Relaxed point defects in Cs2TiAg2Te4 (P42/mcm)

Each is one defect in a periodic cell, named by the atoms that it adds and removes. Nearby atoms may have rearranged, and its site needn't be the most stable one. Unless it was free, the lattice is the bulk crystal's, which may come from another functional.

One interstitial H atom (Ag16Cs16HTe32Ti8, charge +1), loosely relaxed in r2SCAN+rVV10:
73
Lattice="12.9672 0 0 0 12.9672 0 0 0 15.0556" pbc="T T T"
H 1.269 1.245 0.77
Te 11.432 5.03 2.144
Te 5.035 11.442 2.142
Te 11.584 11.564 2.129
Te 7.995 1.5 2.188
Te 4.981 4.967 2.181
Te 1.502 7.976 2.174
Te 7.974 7.972 2.19
Te 1.699 1.705 2.333
Ag 3.233 6.459 3.749
Ti 12.953 6.498 3.744
Ag 0.016 9.732 3.724
Ag 3.305 12.835 3.742
Ti 6.513 12.946 3.75
Ag 9.751 12.962 3.722
Ti 0.022 -0.001 3.793
Ag 6.472 3.226 3.762
Ag 12.814 3.309 3.754
Ti 6.474 6.468 3.761
Ag 9.712 6.494 3.783
Ag 6.487 9.709 3.777
Te 4.968 1.455 5.314
Te 11.496 1.462 5.341
Te 1.464 4.954 5.306
Te 7.972 4.973 5.337
Te 4.97 7.965 5.332
Te 11.482 8.008 5.323
Te 1.491 11.475 5.335
Te 8.021 11.464 5.319
Cs 4.766 4.76 7.53
Cs 11.249 4.782 7.549
Cs 8.196 8.192 7.517
Cs 4.798 11.238 7.548
Cs 1.731 1.712 7.587
Cs 8.182 1.715 7.551
Cs 1.724 8.163 7.552
Cs 11.261 11.241 7.587
Te 4.975 1.484 9.73
Te 1.498 4.954 9.728
Te 7.981 4.988 9.701
Te 4.997 7.975 9.702
Te 11.483 7.974 9.708
Te 7.994 11.476 9.703
Te 11.503 1.493 9.755
Te 1.516 11.477 9.754
Ag 6.49 3.242 11.274
Ti 0.006 6.473 11.281
Ag 3.254 6.473 11.267
Ti 6.493 6.484 11.28
Ag 9.727 6.482 11.274
Ag 6.5 9.72 11.268
Ag 12.964 9.719 11.295
Ti 0.012 12.954 11.332
Ti 6.498 12.962 11.284
Ag 9.741 12.95 11.295
Ag 3.249 0.004 11.351
Ag 0.022 3.228 11.357
Te 7.998 1.503 12.844
Te 4.994 4.982 12.847
Te 1.513 7.972 12.841
Te 7.993 7.983 12.849
Te 11.466 5.001 12.865
Te 5.022 11.455 12.866
Te 11.475 11.455 12.885
Te 1.5 1.478 12.961
Cs 4.856 1.723 14.992
Cs 11.18 1.77 14.994
Cs 1.73 4.842 14.986
Cs 8.167 4.797 15.028
Cs 4.805 8.16 15.033
Cs 11.243 8.2 15.018
Cs 1.786 11.164 14.987
Cs 8.211 11.241 15.026

One interstitial H atom (Ag16Cs16HTe32Ti8, charge -1), loosely relaxed in r2SCAN+rVV10:
73
Lattice="12.9672 0 0 0 12.9672 0 0 0 15.0556" pbc="T T T"
Cs 4.778 1.707 0.006
Cs 11.27 1.694 0.038
Cs 1.702 4.785 0.01
Cs 8.201 4.767 0.011
Cs 4.752 8.217 0.012
Cs 11.26 8.189 0.007
Cs 1.671 11.294 0.044
Cs 8.178 11.267 0.01
Te 1.581 1.61 2.142
Te 11.354 11.385 2.147
Te 7.981 1.511 2.195
Te 4.982 5.002 2.182
Te 11.457 4.984 2.191
Te 1.484 7.987 2.196
Te 7.97 7.99 2.184
Te 4.977 11.484 2.202
H 1.135 11.824 2.728
Ti 0.115 12.85 3.57
Ag 3.228 0.001 3.81
Ti 6.482 0.016 3.766
Ag 9.762 0.008 3.759
Ag 12.961 3.201 3.754
Ag 6.477 3.253 3.757
Ag 3.234 6.49 3.765
Ti 6.478 6.493 3.763
Ag 9.718 6.489 3.754
Ti 12.955 6.481 3.765
Ag 0.007 9.739 3.807
Ag 6.478 9.736 3.768
Te 1.491 4.983 5.331
Te 7.97 5 5.34
Te 4.99 7.978 5.347
Te 11.458 7.968 5.349
Te 7.979 11.482 5.335
Te 4.997 1.513 5.351
Te 11.516 1.453 5.357
Te 1.518 11.45 5.462
Cs 1.681 1.691 7.472
Cs 8.239 1.709 7.483
Cs 11.261 4.729 7.48
Cs 4.755 4.76 7.519
Cs 1.708 8.21 7.498
Cs 8.209 8.213 7.518
Cs 4.756 11.261 7.501
Cs 11.278 11.286 7.47
Te 4.992 1.494 9.705
Te 11.468 1.498 9.719
Te 1.493 4.992 9.705
Te 7.978 4.991 9.704
Te 4.988 7.98 9.71
Te 11.474 7.975 9.704
Te 1.495 11.471 9.724
Te 7.975 11.475 9.705
Ag 3.242 0.005 11.293
Ti 6.482 0.001 11.288
Ti 12.965 0.001 11.292
Ag 0.004 3.243 11.289
Ag 6.484 3.242 11.287
Ti -0.001 6.484 11.287
Ag 3.24 6.483 11.291
Ti 6.484 6.484 11.287
Ag 9.726 6.484 11.287
Ag 6.485 9.728 11.291
Ag 12.962 9.725 11.293
Ag 9.723 12.964 11.289
Te 1.498 1.501 12.867
Te 7.982 1.499 12.866
Te 4.989 4.988 12.868
Te 11.468 4.985 12.865
Te 1.496 7.982 12.867
Te 7.98 7.979 12.868
Te 4.984 11.471 12.867
Te 11.464 11.469 12.866

One interstitial H atom (Ag16Cs16HTe32Ti8, atomic moments summing to 0.8 μB), loosely relaxed in r2SCAN+rVV10:
73
Lattice="12.9672 0 0 0 12.9672 0 0 0 15.0556" pbc="T T T"
Cs 11.225 1.731 0.004
Cs 11.255 8.232 0.012
Cs 1.743 11.21 0.002
Cs 8.242 11.249 0.013
H 1.293 1.276 0.626
Te 11.549 11.54 2.064
Te 8 1.493 2.191
Te 4.986 4.974 2.178
Te 11.45 5.029 2.151
Te 1.498 7.988 2.19
Te 7.977 7.968 2.184
Te 5.036 11.447 2.15
Te 1.645 1.643 2.319
Ag 6.481 3.225 3.749
Ag 3.235 6.468 3.743
Ag 12.934 9.76 3.714
Ag 9.77 12.926 3.711
Ag 12.814 3.292 3.795
Ti 6.479 6.468 3.76
Ag 9.717 6.488 3.775
Ti 12.959 6.502 3.754
Ag 6.494 9.709 3.77
Ag 3.298 12.818 3.788
Ti 6.515 12.947 3.755
Ti 0.029 0.017 3.858
Te 4.98 1.468 5.316
Te 1.48 4.965 5.313
Te 7.974 4.972 5.335
Te 4.979 7.965 5.332
Te 11.471 8.002 5.326
Te 8.014 11.457 5.323
Te 11.415 1.511 5.391
Te 1.529 11.405 5.384
Cs 1.709 1.697 7.526
Cs 8.194 1.709 7.524
Cs 4.763 4.755 7.515
Cs 11.253 4.774 7.521
Cs 1.715 8.182 7.524
Cs 8.203 8.196 7.505
Cs 4.787 11.245 7.52
Cs 11.27 11.259 7.543
Te 4.984 1.485 9.723
Te 11.491 1.5 9.734
Te 1.499 4.968 9.718
Te 7.981 4.989 9.698
Te 5 7.974 9.703
Te 11.482 7.978 9.709
Te 1.516 11.472 9.732
Te 7.993 11.473 9.706
Ag 0.014 3.236 11.328
Ag 6.497 3.238 11.277
Ti 0.009 6.479 11.287
Ag 3.252 6.478 11.273
Ti 6.495 6.481 11.283
Ag 9.731 6.476 11.276
Ag 0 9.724 11.297
Ag 6.499 9.719 11.274
Ti 0.016 12.963 11.302
Ag 3.256 12.958 11.325
Ti 6.501 12.963 11.289
Ag 9.74 12.956 11.295
Te 1.516 1.492 12.904
Te 7.997 1.5 12.86
Te 4.995 4.978 12.853
Te 11.472 4.998 12.871
Te 1.513 7.977 12.856
Te 7.996 7.978 12.855
Te 5.019 11.458 12.873
Te 11.486 11.474 12.869
Cs 4.827 1.711 15.036
Cs 1.719 4.815 15.034
Cs 8.189 4.775 15.045
Cs 4.784 8.18 15.047
